Relaxed structures from a DFT study of Ta at the coincidence interface of Mo(110) with O-terminated α-quartz SiO2(0001)

They can include metastable forms and reference structures, such as a clean host or a free molecule. Learned potentials proposed many of the starting structures, and made any amorphous part.

A periodic cell (Mo100O72Si30Ta), relaxed in r2SCAN with the first 35 atoms held:
203
Lattice="-5.4572 7.7176 0 -11.8239 -5.1451 0 0.0711 -0.8247 23.7967" pbc="T T T"
Mo -11.497 -1.322 0.016
Mo -6.066 6.372 0.036
Mo -10.755 -3.882 0.142
Mo -14.227 -1.244 0.085
Mo -3.311 -1.147 0.101
Mo -9.755 1.146 0.109
Mo -10.728 4.047 0.104
Mo -8.928 -1.288 0.152
Mo -15.163 1.236 0.177
Mo -4.249 1.394 0.173
Mo -5.194 3.97 0.153
Si -12.531 -2.792 21.05
Si -7.523 -2.19 21.165
Si -2.848 -1.933 21.163
Si -14.877 1.474 21.179
Si -10.098 1.715 21.177
Si -5.642 1.717 21.191
O -11.284 -2.181 21.86
O -13.486 1.748 22.001
O -7.02 1.66 22.048
O -8.462 -3.113 22.134
O -4.182 -2.129 22.053
O -1.855 1.932 22.136
O -6.837 -1.115 22.19
O -10.925 0.724 22.181
O -9.459 2.805 22.216
O -1.784 -1.354 22.317
O -4.506 1.902 22.337
O -16.039 1.476 22.351
Mo -13.236 3.101 23.634
Mo -7.103 0.399 23.694
Mo -1.542 0.508 23.728
Mo -12.432 0.595 23.664
Mo -7.851 2.904 23.659
Mo -5.852 -2.061 23.792
Mo -11.586 2.619 2.142
Mo -11.58 -5.105 2.21
Mo -9.724 -2.566 2.226
Mo -13.322 0.015 2.232
Mo -10.666 0.043 2.244
Mo -7.89 -0.006 2.249
Mo -5.203 0.037 2.208
Mo -14.249 2.586 2.199
Mo -8.795 2.592 2.155
Mo -6.119 2.616 2.204
Mo -3.338 2.595 2.225
Mo -9.715 5.158 2.214
Mo -7.018 5.182 2.21
Mo -12.468 -2.543 2.255
Mo -7.021 -2.512 2.251
Mo -2.427 0.03 2.283
Mo -4.253 5.175 2.264
Mo -6.081 -1.273 4.449
Mo -9.743 1.321 4.438
Mo -7.008 1.314 4.447
Mo -10.624 3.876 4.436
Mo -7.915 3.882 4.444
Mo -10.629 -3.839 4.474
Mo -14.269 -1.255 4.48
Mo -11.543 -1.278 4.481
Mo -3.368 -1.255 4.461
Mo -8.834 -1.244 4.465
Mo -15.182 1.318 4.462
Mo -12.451 1.314 4.458
Mo -4.273 1.31 4.473
Mo -1.542 1.315 4.464
Mo -13.355 3.883 4.453
Mo -5.182 3.874 4.463
Mo -6.086 6.445 4.477
Mo -11.546 -5.099 6.685
Mo -9.727 -2.552 6.699
Mo -12.454 -2.544 6.7
Mo -7.002 -2.547 6.668
Mo -13.36 0.009 6.685
Mo -10.644 0.029 6.699
Mo -7.914 0.018 6.664
Mo -5.182 0.035 6.672
Mo -2.439 0.023 6.702
Mo -14.276 2.596 6.687
Mo -11.55 2.6 6.691
Mo -8.82 2.605 6.676
Mo -6.098 2.605 6.676
Mo -3.353 2.595 6.694
Mo -9.727 5.165 6.681
Mo -6.996 5.172 6.678
Mo -4.261 5.165 6.691
Mo -10.624 -3.816 8.928
Mo -14.284 -1.277 8.943
Mo -6.072 -1.284 8.896
Mo -3.36 -1.254 8.902
Mo -8.863 -1.235 8.911
Mo -15.18 1.314 8.894
Mo -12.454 1.311 8.886
Mo -9.726 1.304 8.915
Mo -7.021 1.338 8.883
Mo -4.229 1.286 8.896
Mo -13.373 3.876 8.939
Mo -10.631 3.876 8.94
Mo -5.17 3.896 8.917
Mo -6.082 6.454 8.873
Mo -11.561 -1.262 9.027
Mo -1.527 1.314 9.01
Mo -7.947 3.902 8.961
Mo -11.473 -5.133 11.024
Mo -7.86 0.008 10.966
Mo -13.416 0.088 11.041
Mo -5.247 0.055 10.956
Mo -11.522 2.477 10.956
Mo -5.996 2.471 11.02
Mo -6.963 5.295 10.954
Mo -7.104 -2.423 11.061
Mo -14.231 2.595 11.145
Mo -4.304 5.189 11.135
Mo -9.582 -2.479 11.22
Mo -10.816 -0.04 11.232
Mo -2.272 0.047 11.183
Mo -3.541 2.537 11.203
Mo -8.825 2.626 11.19
Ta -9.775 5.163 11.311
O -10.2 -4.111 12.512
O -14.7 -0.956 12.494
O -4.2 -0.838 12.583
O -8.886 0.819 12.598
O -12.724 2.68 12.72
O -7.208 2.962 12.651
O -5.772 5.133 12.727
O -5.854 -2.879 12.775
O -0.645 0.148 12.818
O -2.987 1.364 12.83
O -10.147 -1.368 12.884
O -12.424 -0.02 12.852
Si -13.577 -0.759 13.716
Si -9.277 -0.284 13.745
Si -3.691 0.214 13.73
Si -11.936 3.667 13.734
Si -6.462 4.009 13.657
Si -11.18 -4.697 13.755
O -13.05 -2.149 14.292
O -15.754 1.79 14.296
O -7.979 -0.924 14.47
O -10.741 2.926 14.54
O -5.314 3.235 14.483
O -2.625 -0.521 14.683
O -4.918 0.681 14.659
O -7.519 4.623 14.701
O -7.531 -3.47 14.816
O -10.176 0.385 14.9
O -14.192 -0.044 15.019
O -11.526 -3.928 15.133
Si -5.411 1.974 15.481
Si -7.795 -2.08 15.595
Si -15.22 1.043 15.617
Si -8.064 5.854 15.574
Si -12.527 -2.776 15.674
Si -10.525 1.766 15.65
O -4.088 -2.276 16.036
O -6.916 1.729 15.979
O -4.663 5.533 16.38
O -9.133 -2.202 16.462
O -11.871 1.539 16.481
O -11.697 -1.764 16.622
O -6.573 -1.76 16.581
O -1.939 1.838 16.57
O -14.423 1.953 16.694
O -9.356 2.169 16.684
O -4.513 2.295 16.763
O -7.158 6.167 16.863
Si -5.123 -1.976 17.229
Si -7.878 1.901 17.261
Si -10.338 -1.916 17.487
Si -13.044 1.821 17.536
Si -5.691 6.061 17.514
Si -3.123 2.346 17.556
O -11.56 -5.379 18.049
O -4.71 -0.605 17.963
O -14.732 -1.293 18.083
O -7.781 0.553 18.153
O -7.458 3.161 18.176
O -10.1 -0.562 18.342
O -12.773 3.203 18.337
O -10.533 4.514 18.281
O -10.416 -3.128 18.53
O -13.085 0.619 18.61
O -3.248 1.387 18.841
O -5.774 5.077 18.778
Si -10.952 -4.464 19.221
Si -8.781 -0.172 19.203
Si -13.912 -0.587 19.283
Si -4.085 0.082 19.274
Si -11.519 3.672 19.252
Si -6.682 3.9 19.382
O -8.205 -1.517 19.867
O -10.858 2.366 19.912
O -12.972 -1.694 19.952
O -3.007 -0.871 19.981
O -15.189 2.569 20.035
O -5.654 2.939 20.15
O -12.137 -4.149 20.264
O -5.29 0.41 20.303
O -14.863 0.029 20.441
O -8.992 0.822 20.435
O -6.407 -3.132 20.514
O -7.745 4.438 20.474

A periodic cell (Mo100O72Si30Ta), relaxed in r2SCAN with the first 35 atoms held:
203
Lattice="-5.4572 7.7176 0 -11.8239 -5.1451 0 0.0711 -0.8247 23.7967" pbc="T T T"
Mo -11.497 -1.322 0.016
Mo -6.066 6.372 0.036
Mo -10.755 -3.882 0.142
Mo -14.227 -1.244 0.085
Mo -3.311 -1.147 0.101
Mo -9.755 1.146 0.109
Mo -10.728 4.047 0.104
Mo -8.928 -1.288 0.152
Mo -15.163 1.236 0.177
Mo -4.249 1.394 0.173
Mo -5.194 3.97 0.153
Si -12.531 -2.792 21.05
Si -7.523 -2.19 21.165
Si -2.848 -1.933 21.163
Si -14.877 1.474 21.179
Si -10.098 1.715 21.177
Si -5.642 1.717 21.191
O -11.284 -2.181 21.86
O -13.486 1.748 22.001
O -7.02 1.66 22.048
O -8.462 -3.113 22.134
O -4.182 -2.129 22.053
O -1.855 1.932 22.136
O -6.837 -1.115 22.19
O -10.925 0.724 22.181
O -9.459 2.805 22.216
O -1.784 -1.354 22.317
O -4.506 1.902 22.337
O -16.039 1.476 22.351
Mo -13.236 3.101 23.634
Mo -7.103 0.399 23.694
Mo -1.542 0.508 23.728
Mo -12.432 0.595 23.664
Mo -7.851 2.904 23.659
Mo -5.852 -2.061 23.792
Mo -11.587 2.618 2.141
Mo -11.582 -5.106 2.208
Mo -9.726 -2.567 2.225
Mo -7.021 -2.513 2.25
Mo -13.323 0.013 2.23
Mo -10.668 0.043 2.243
Mo -7.891 -0.006 2.247
Mo -5.204 0.037 2.208
Mo -14.25 2.586 2.2
Mo -8.796 2.591 2.155
Mo -6.12 2.616 2.205
Mo -3.341 2.594 2.225
Mo -9.714 5.157 2.213
Mo -7.019 5.182 2.209
Mo -12.47 -2.544 2.255
Mo -2.429 0.029 2.282
Mo -4.253 5.175 2.263
Mo -6.081 -1.274 4.447
Mo -9.744 1.318 4.438
Mo -7.009 1.312 4.447
Mo -13.357 3.882 4.449
Mo -10.624 3.875 4.434
Mo -7.915 3.881 4.444
Mo -10.634 -3.838 4.473
Mo -14.27 -1.254 4.482
Mo -11.546 -1.278 4.481
Mo -3.369 -1.257 4.46
Mo -8.836 -1.245 4.462
Mo -15.186 1.317 4.459
Mo -12.45 1.315 4.46
Mo -4.273 1.311 4.473
Mo -1.546 1.313 4.463
Mo -5.187 3.874 4.464
Mo -6.086 6.444 4.474
Mo -11.552 -5.1 6.682
Mo -9.729 -2.552 6.692
Mo -7.005 -2.553 6.664
Mo -12.455 -2.54 6.705
Mo -13.367 0.012 6.682
Mo -10.646 0.023 6.694
Mo -7.911 0.014 6.664
Mo -5.182 0.03 6.672
Mo -2.438 0.026 6.697
Mo -14.282 2.596 6.684
Mo -11.557 2.593 6.678
Mo -8.823 2.597 6.675
Mo -6.097 2.602 6.677
Mo -3.359 2.597 6.695
Mo -9.728 5.159 6.68
Mo -7.002 5.172 6.684
Mo -4.266 5.164 6.695
Mo -10.626 -3.814 8.928
Mo -14.292 -1.272 8.947
Mo -6.079 -1.292 8.893
Mo -3.377 -1.263 8.907
Mo -8.863 -1.233 8.912
Mo -15.196 1.316 8.886
Mo -12.448 1.306 8.888
Mo -9.731 1.318 8.915
Mo -7.019 1.33 8.89
Mo -4.225 1.28 8.9
Mo -13.385 3.876 8.928
Mo -10.625 3.875 8.922
Mo -7.933 3.894 8.941
Mo -5.181 3.899 8.935
Mo -6.089 6.455 8.879
Mo -11.567 -1.27 8.992
Mo -1.531 1.319 9.005
Mo -5.219 0.008 10.943
Mo -11.584 2.538 10.936
Mo -7.035 5.32 10.947
Mo -11.498 -5.128 11.019
Mo -7.862 -0.009 10.961
Mo -13.49 0.087 11.033
Mo -5.994 2.436 11.031
Mo -7.103 -2.426 11.076
Mo -14.249 2.569 11.143
Mo -4.313 5.183 11.13
Mo -9.571 -2.483 11.233
Mo -2.275 0.073 11.17
Mo -3.552 2.528 11.213
Mo -8.859 2.682 11.233
Mo -9.777 4.973 11.248
Ta -10.751 -0.018 11.316
O -10.202 -4.125 12.508
O -14.709 -0.954 12.515
O -4.132 -0.861 12.503
O -8.989 0.783 12.586
O -12.746 2.665 12.738
O -7.229 2.881 12.671
O -5.822 5.081 12.678
O -5.904 -2.848 12.787
O -12.38 -0.108 12.79
O -0.647 0.13 12.832
O -2.986 1.359 12.83
O -10.136 -1.408 12.95
Si -6.48 3.961 13.641
Si -13.556 -0.774 13.705
Si -3.692 0.176 13.694
Si -11.956 3.676 13.732
Si -11.177 -4.706 13.753
Si -9.275 -0.307 13.793
O -13.074 -2.163 14.315
O -15.77 1.768 14.293
O -7.954 -0.901 14.501
O -10.755 2.931 14.535
O -5.308 3.214 14.459
O -4.932 0.645 14.609
O -2.637 -0.547 14.669
O -7.518 4.595 14.688
O -7.55 -3.468 14.824
O -10.18 0.389 14.924
O -14.112 0.014 14.99
O -11.494 -3.917 15.126
Si -5.386 1.943 15.45
Si -7.778 -2.08 15.611
Si -15.185 1.05 15.607
Si -8.046 5.833 15.562
Si -12.504 -2.783 15.683
Si -10.516 1.787 15.656
O -6.881 1.712 15.986
O -4.055 -2.301 16.061
O -4.599 5.51 16.392
O -9.112 -2.18 16.485
O -11.842 1.564 16.515
O -6.545 -1.779 16.585
O -11.677 -1.749 16.608
O -1.881 1.808 16.61
O -14.401 1.981 16.675
O -9.323 2.189 16.659
O -4.452 2.261 16.705
O -7.106 6.155 16.823
Si -5.1 -1.991 17.241
Si -7.857 1.899 17.254
Si -10.333 -1.905 17.494
Si -13.039 1.838 17.542
Si -5.652 6.048 17.502
Si -3.096 2.329 17.551
O -11.535 -5.39 18.044
O -4.699 -0.612 17.966
O -14.72 -1.307 18.074
O -7.783 0.55 18.146
O -7.439 3.156 18.173
O -10.519 4.503 18.296
O -10.106 -0.555 18.356
O -12.78 3.217 18.352
O -10.421 -3.125 18.526
O -13.099 0.626 18.603
O -3.257 1.39 18.846
O -5.761 5.073 18.771
Si -10.95 -4.463 19.219
Si -8.779 -0.167 19.206
Si -13.914 -0.587 19.279
Si -4.085 0.082 19.278
Si -11.519 3.673 19.262
Si -6.673 3.902 19.38
O -8.203 -1.514 19.868
O -10.867 2.36 19.916
O -12.971 -1.687 19.958
O -3.005 -0.865 19.987
O -15.189 2.577 20.042
O -5.649 2.943 20.155
O -12.141 -4.146 20.255
O -5.296 0.41 20.302
O -14.869 0.032 20.434
O -8.985 0.831 20.434
O -6.4 -3.127 20.521
O -7.742 4.444 20.466

A periodic cell (Mo100O72Si30Ta), relaxed in r2SCAN with the first 35 atoms held:
203
Lattice="-5.4572 7.7176 0 -11.8239 -5.1451 0 0.0711 -0.8247 23.7967" pbc="T T T"
Mo -11.497 -1.322 0.016
Mo -6.066 6.372 0.036
Mo -10.755 -3.882 0.142
Mo -14.227 -1.244 0.085
Mo -3.311 -1.147 0.101
Mo -9.755 1.146 0.109
Mo -10.728 4.047 0.104
Mo -8.928 -1.288 0.152
Mo -15.163 1.236 0.177
Mo -4.249 1.394 0.173
Mo -5.194 3.97 0.153
Si -12.531 -2.792 21.05
Si -7.523 -2.19 21.165
Si -2.848 -1.933 21.163
Si -14.877 1.474 21.179
Si -10.098 1.715 21.177
Si -5.642 1.717 21.191
O -11.284 -2.181 21.86
O -13.486 1.748 22.001
O -7.02 1.66 22.048
O -8.462 -3.113 22.134
O -4.182 -2.129 22.053
O -1.855 1.932 22.136
O -6.837 -1.115 22.19
O -10.925 0.724 22.181
O -9.459 2.805 22.216
O -1.784 -1.354 22.317
O -4.506 1.902 22.337
O -16.039 1.476 22.351
Mo -13.236 3.101 23.634
Mo -7.103 0.399 23.694
Mo -1.542 0.508 23.728
Mo -12.432 0.595 23.664
Mo -7.851 2.904 23.659
Mo -5.852 -2.061 23.792
Mo -11.584 2.619 2.142
Mo -11.578 -5.105 2.209
Mo -9.721 -2.566 2.226
Mo -13.319 0.015 2.229
Mo -10.664 0.043 2.244
Mo -7.888 -0.005 2.248
Mo -5.201 0.036 2.208
Mo -14.246 2.586 2.2
Mo -8.793 2.591 2.155
Mo -6.117 2.617 2.204
Mo -3.336 2.594 2.225
Mo -9.712 5.158 2.214
Mo -7.016 5.182 2.209
Mo -12.465 -2.542 2.256
Mo -7.019 -2.511 2.251
Mo -2.424 0.029 2.282
Mo -4.249 5.175 2.263
Mo -6.076 -1.274 4.449
Mo -9.738 1.321 4.439
Mo -7.004 1.311 4.448
Mo -10.62 3.876 4.434
Mo -7.911 3.882 4.446
Mo -10.627 -3.838 4.476
Mo -14.262 -1.255 4.482
Mo -11.537 -1.277 4.478
Mo -3.362 -1.256 4.463
Mo -8.832 -1.245 4.466
Mo -15.177 1.317 4.46
Mo -12.444 1.316 4.461
Mo -4.268 1.311 4.471
Mo -1.537 1.314 4.466
Mo -13.349 3.883 4.453
Mo -5.179 3.874 4.461
Mo -6.081 6.445 4.475
Mo -11.538 -5.105 6.684
Mo -9.721 -2.552 6.699
Mo -6.993 -2.55 6.671
Mo -12.444 -2.547 6.708
Mo -13.352 0.009 6.683
Mo -10.639 0.026 6.701
Mo -7.904 0.018 6.666
Mo -5.175 0.034 6.674
Mo -2.431 0.028 6.692
Mo -14.271 2.599 6.688
Mo -11.544 2.598 6.69
Mo -8.816 2.604 6.676
Mo -6.085 2.603 6.674
Mo -3.349 2.597 6.691
Mo -9.721 5.167 6.682
Mo -6.987 5.174 6.676
Mo -4.255 5.166 6.692
Mo -10.611 -3.818 8.936
Mo -14.274 -1.276 8.94
Mo -6.072 -1.286 8.901
Mo -3.356 -1.273 8.907
Mo -8.856 -1.238 8.917
Mo -15.165 1.311 8.887
Mo -12.449 1.316 8.886
Mo -9.707 1.309 8.919
Mo -7.01 1.333 8.892
Mo -4.216 1.275 8.898
Mo -10.615 3.873 8.941
Mo -7.922 3.888 8.927
Mo -5.153 3.893 8.916
Mo -6.09 6.46 8.882
Mo -11.554 -1.26 9.023
Mo -1.515 1.328 8.983
Mo -13.362 3.877 8.952
Mo -5.214 0.039 10.95
Mo -6.963 5.235 10.923
Mo -11.417 -5.143 11.014
Mo -7.873 0.016 10.961
Mo -13.406 0.087 11.042
Mo -11.512 2.469 10.95
Mo -5.979 2.457 11.031
Mo -7.095 -2.393 11.094
Mo -14.222 2.604 11.149
Mo -4.27 5.213 11.123
Mo -9.555 -2.473 11.239
Mo -10.792 -0.015 11.213
Mo -3.52 2.53 11.214
Mo -9.713 5.04 11.248
Ta -2.318 0.063 11.269
Mo -8.789 2.771 11.253
O -10.214 -4.114 12.532
O -14.69 -0.951 12.494
O -4.06 -0.804 12.526
O -8.926 0.83 12.571
O -12.705 2.728 12.698
O -7.185 2.874 12.716
O -5.776 5.081 12.688
O -5.853 -2.811 12.771
O -0.683 0.157 12.786
O -10.151 -1.361 12.886
O -12.425 0.016 12.857
O -2.983 1.405 12.904
Si -11.217 -4.702 13.746
Si -13.571 -0.735 13.717
Si -9.292 -0.263 13.74
Si -11.919 3.719 13.718
Si -6.453 3.984 13.662
Si -3.703 0.228 13.761
O -13.027 -2.116 14.294
O -15.828 1.76 14.292
O -7.99 -0.89 14.472
O -10.736 2.96 14.529
O -5.296 3.244 14.513
O -4.97 0.662 14.646
O -2.647 -0.503 14.727
O -7.502 4.646 14.685
O -7.529 -3.439 14.799
O -10.19 0.413 14.891
O -14.203 -0.025 15.014
O -11.559 -3.938 15.124
Si -5.429 1.965 15.485
Si -7.797 -2.056 15.586
Si -15.245 1.046 15.613
Si -10.537 1.796 15.639
Si -8.065 5.849 15.583
Si -12.533 -2.767 15.674
O -4.085 -2.297 16.044
O -6.941 1.747 15.973
O -4.661 5.519 16.404
O -9.13 -2.191 16.459
O -11.89 1.57 16.459
O -11.695 -1.772 16.63
O -6.57 -1.743 16.57
O -1.954 1.852 16.558
O -14.442 1.976 16.672
O -9.375 2.182 16.689
O -4.53 2.248 16.775
O -7.159 6.154 16.873
Si -5.128 -1.982 17.228
Si -7.896 1.914 17.261
Si -10.334 -1.917 17.489
Si -13.065 1.829 17.518
Si -5.693 6.058 17.527
Si -3.135 2.336 17.557
O -11.564 -5.377 18.05
O -4.709 -0.615 17.965
O -14.756 -1.305 18.09
O -7.79 0.563 18.148
O -7.467 3.171 18.177
O -10.102 -0.564 18.347
O -12.792 3.196 18.344
O -10.553 4.506 18.276
O -10.404 -3.132 18.528
O -13.106 0.61 18.574
O -3.238 1.374 18.841
O -5.779 5.084 18.798
Si -10.951 -4.463 19.221
Si -8.781 -0.169 19.203
Si -13.919 -0.591 19.275
Si -4.084 0.076 19.274
Si -11.533 3.664 19.252
Si -6.688 3.899 19.387
O -12.973 -1.693 19.949
O -8.199 -1.512 19.866
O -10.864 2.36 19.912
O -3.005 -0.878 19.978
O -15.19 2.568 20.035
O -5.657 2.934 20.145
O -12.136 -4.147 20.262
O -5.287 0.409 20.305
O -14.859 0.031 20.439
O -8.99 0.824 20.436
O -6.411 -3.138 20.515
O -7.749 4.432 20.483

A periodic cell (Mo100O72Si30Ta), relaxed in r2SCAN with the first 35 atoms held:
203
Lattice="-5.4572 7.7176 0 -11.8239 -5.1451 0 0.0711 -0.8247 23.7967" pbc="T T T"
Mo -11.497 -1.322 0.016
Mo -6.066 6.372 0.036
Mo -10.755 -3.882 0.142
Mo -14.227 -1.244 0.085
Mo -3.311 -1.147 0.101
Mo -9.755 1.146 0.109
Mo -10.728 4.047 0.104
Mo -8.928 -1.288 0.152
Mo -15.163 1.236 0.177
Mo -4.249 1.394 0.173
Mo -5.194 3.97 0.153
Si -12.531 -2.792 21.05
Si -7.523 -2.19 21.165
Si -2.848 -1.933 21.163
Si -14.877 1.474 21.179
Si -10.098 1.715 21.177
Si -5.642 1.717 21.191
O -11.284 -2.181 21.86
O -13.486 1.748 22.001
O -7.02 1.66 22.048
O -8.462 -3.113 22.134
O -4.182 -2.129 22.053
O -1.855 1.932 22.136
O -6.837 -1.115 22.19
O -10.925 0.724 22.181
O -9.459 2.805 22.216
O -1.784 -1.354 22.317
O -4.506 1.902 22.337
O -16.039 1.476 22.351
Mo -13.236 3.101 23.634
Mo -7.103 0.399 23.694
Mo -1.542 0.508 23.728
Mo -12.432 0.595 23.664
Mo -7.851 2.904 23.659
Mo -5.852 -2.061 23.792
Mo -11.586 2.617 2.145
Mo -11.581 -5.105 2.21
Mo -9.723 -2.567 2.227
Mo -13.322 0.013 2.229
Mo -10.665 0.044 2.244
Mo -5.203 0.037 2.209
Mo -14.248 2.586 2.199
Mo -8.794 2.592 2.154
Mo -6.12 2.616 2.205
Mo -3.338 2.594 2.226
Mo -9.714 5.157 2.215
Mo -7.018 5.183 2.209
Mo -12.468 -2.543 2.256
Mo -7.019 -2.512 2.251
Mo -7.891 -0.006 2.251
Mo -2.427 0.028 2.281
Mo -4.253 5.174 2.263
Mo -9.743 1.316 4.446
Mo -10.622 3.875 4.437
Mo -7.916 3.878 4.449
Mo -10.627 -3.841 4.472
Mo -14.269 -1.253 4.48
Mo -11.542 -1.28 4.478
Mo -6.08 -1.275 4.451
Mo -3.367 -1.256 4.463
Mo -8.83 -1.247 4.463
Mo -15.182 1.316 4.459
Mo -12.449 1.317 4.457
Mo -7.007 1.311 4.451
Mo -4.271 1.31 4.472
Mo -1.543 1.314 4.467
Mo -13.354 3.881 4.454
Mo -5.183 3.874 4.464
Mo -6.087 6.443 4.475
Mo -11.545 -5.107 6.681
Mo -9.724 -2.552 6.703
Mo -6.998 -2.556 6.671
Mo -12.452 -2.55 6.693
Mo -13.358 0.008 6.686
Mo -10.636 0.035 6.683
Mo -7.905 0.016 6.671
Mo -5.18 0.03 6.68
Mo -2.439 0.022 6.696
Mo -14.273 2.591 6.68
Mo -11.55 2.597 6.688
Mo -8.817 2.606 6.681
Mo -6.093 2.602 6.681
Mo -3.361 2.594 6.694
Mo -9.73 5.161 6.687
Mo -6.995 5.172 6.684
Mo -4.264 5.166 6.691
Mo -10.603 -3.853 8.92
Mo -14.317 -1.278 8.937
Mo -6.08 -1.291 8.907
Mo -3.367 -1.266 8.915
Mo -8.841 -1.236 8.915
Mo -15.182 1.316 8.899
Mo -12.458 1.319 8.889
Mo -9.719 1.305 8.922
Mo -7.012 1.338 8.897
Mo -4.228 1.274 8.9
Mo -10.621 3.872 8.945
Mo -7.928 3.895 8.949
Mo -5.174 3.902 8.937
Mo -6.086 6.454 8.878
Ta -11.58 -1.291 9.047
Mo -1.523 1.314 9
Mo -13.363 3.869 8.954
Mo -5.207 0.027 10.95
Mo -11.488 -5.122 11.032
Mo -7.876 0.007 10.974
Mo -5.969 2.443 11.049
Mo -11.532 2.476 10.963
Mo -7.004 5.321 10.95
Mo -7.117 -2.397 11.109
Mo -13.41 0.082 11.058
Mo -4.298 5.2 11.135
Mo -9.572 -2.473 11.24
Mo -2.27 0.068 11.167
Mo -3.536 2.54 11.214
Mo -14.242 2.585 11.152
Mo -10.796 0.025 11.25
Mo -8.8 2.77 11.261
Mo -9.775 4.974 11.27
O -10.2 -4.108 12.519
O -14.698 -0.959 12.505
O -4.111 -0.839 12.502
O -8.906 0.818 12.59
O -12.728 2.744 12.702
O -7.188 2.873 12.709
O -5.802 5.086 12.69
O -5.887 -2.793 12.807
O -0.635 0.123 12.843
O -2.963 1.372 12.827
O -10.155 -1.365 12.895
O -12.441 0.016 12.88
Si -13.578 -0.759 13.732
Si -3.68 0.198 13.697
Si -11.938 3.717 13.736
Si -6.46 3.978 13.665
Si -11.168 -4.704 13.765
Si -9.289 -0.276 13.752
O -13.033 -2.149 14.294
O -15.743 1.779 14.299
O -7.992 -0.911 14.483
O -10.747 2.947 14.524
O -5.29 3.244 14.498
O -4.929 0.671 14.599
O -2.638 -0.528 14.681
O -7.508 4.619 14.699
O -7.54 -3.461 14.835
O -10.188 0.404 14.898
O -14.202 -0.068 15.044
O -11.501 -3.925 15.14
Si -5.393 1.953 15.461
Si -7.796 -2.067 15.606
Si -15.221 1.035 15.627
Si -10.524 1.793 15.64
Si -8.064 5.847 15.57
Si -12.507 -2.774 15.676
O -4.083 -2.291 16.04
O -6.895 1.719 15.975
O -4.667 5.533 16.389
O -9.122 -2.19 16.491
O -11.862 1.571 16.486
O -11.685 -1.751 16.619
O -6.564 -1.744 16.579
O -1.906 1.831 16.582
O -14.422 1.952 16.696
O -9.339 2.187 16.66
O -4.481 2.245 16.739
O -7.16 6.169 16.86
Si -5.119 -1.979 17.23
Si -7.868 1.904 17.248
Si -10.339 -1.906 17.5
Si -13.043 1.826 17.538
Si -5.697 6.066 17.518
Si -3.106 2.333 17.551
O -4.699 -0.611 17.965
O -11.562 -5.375 18.05
O -14.736 -1.302 18.079
O -7.787 0.558 18.146
O -7.446 3.162 18.168
O -10.541 4.509 18.28
O -10.107 -0.554 18.358
O -12.785 3.202 18.352
O -10.426 -3.121 18.539
O -13.083 0.611 18.598
O -3.239 1.385 18.844
O -5.781 5.086 18.786
Si -10.955 -4.462 19.225
Si -8.779 -0.165 19.205
Si -13.913 -0.59 19.276
Si -4.08 0.082 19.274
Si -11.524 3.671 19.256
Si -6.684 3.901 19.381
O -8.2 -1.511 19.867
O -10.859 2.364 19.913
O -12.974 -1.696 19.951
O -3.003 -0.868 19.985
O -15.191 2.571 20.037
O -5.656 2.942 20.153
O -12.139 -4.152 20.27
O -5.288 0.412 20.301
O -14.861 0.031 20.436
O -8.985 0.827 20.439
O -6.405 -3.132 20.519
O -7.751 4.436 20.472
